Relaxed surfaces of BiPd2Te2 (P63/mmc)

Miller indices refer to the conventional cell with roughly a = 4.2 Å, c = 16.2 Å. A slab's termination, or an adsorbate's site, needn't be the most stable one. Unless it was free, the lattice is the bulk crystal's, which may come from another functional.

A (0001) slab (2 Bi, 4 Pd and 4 Te atoms), relaxed in r2SCAN:
10
Lattice="4.2175 0 0 -2.1087 3.6524 0 0 0 27.7401" pbc="T T F"
Te 2.109 1.217 7.243
Pd 0 0 8.378
Bi 0 2.435 9.853
Pd 0 0 11.338
Te 2.109 1.217 12.515
Te 0 2.435 15.225
Pd 0 0 16.402
Bi 2.109 1.217 17.887
Pd 0 0 19.362
Te 0 2.435 20.497
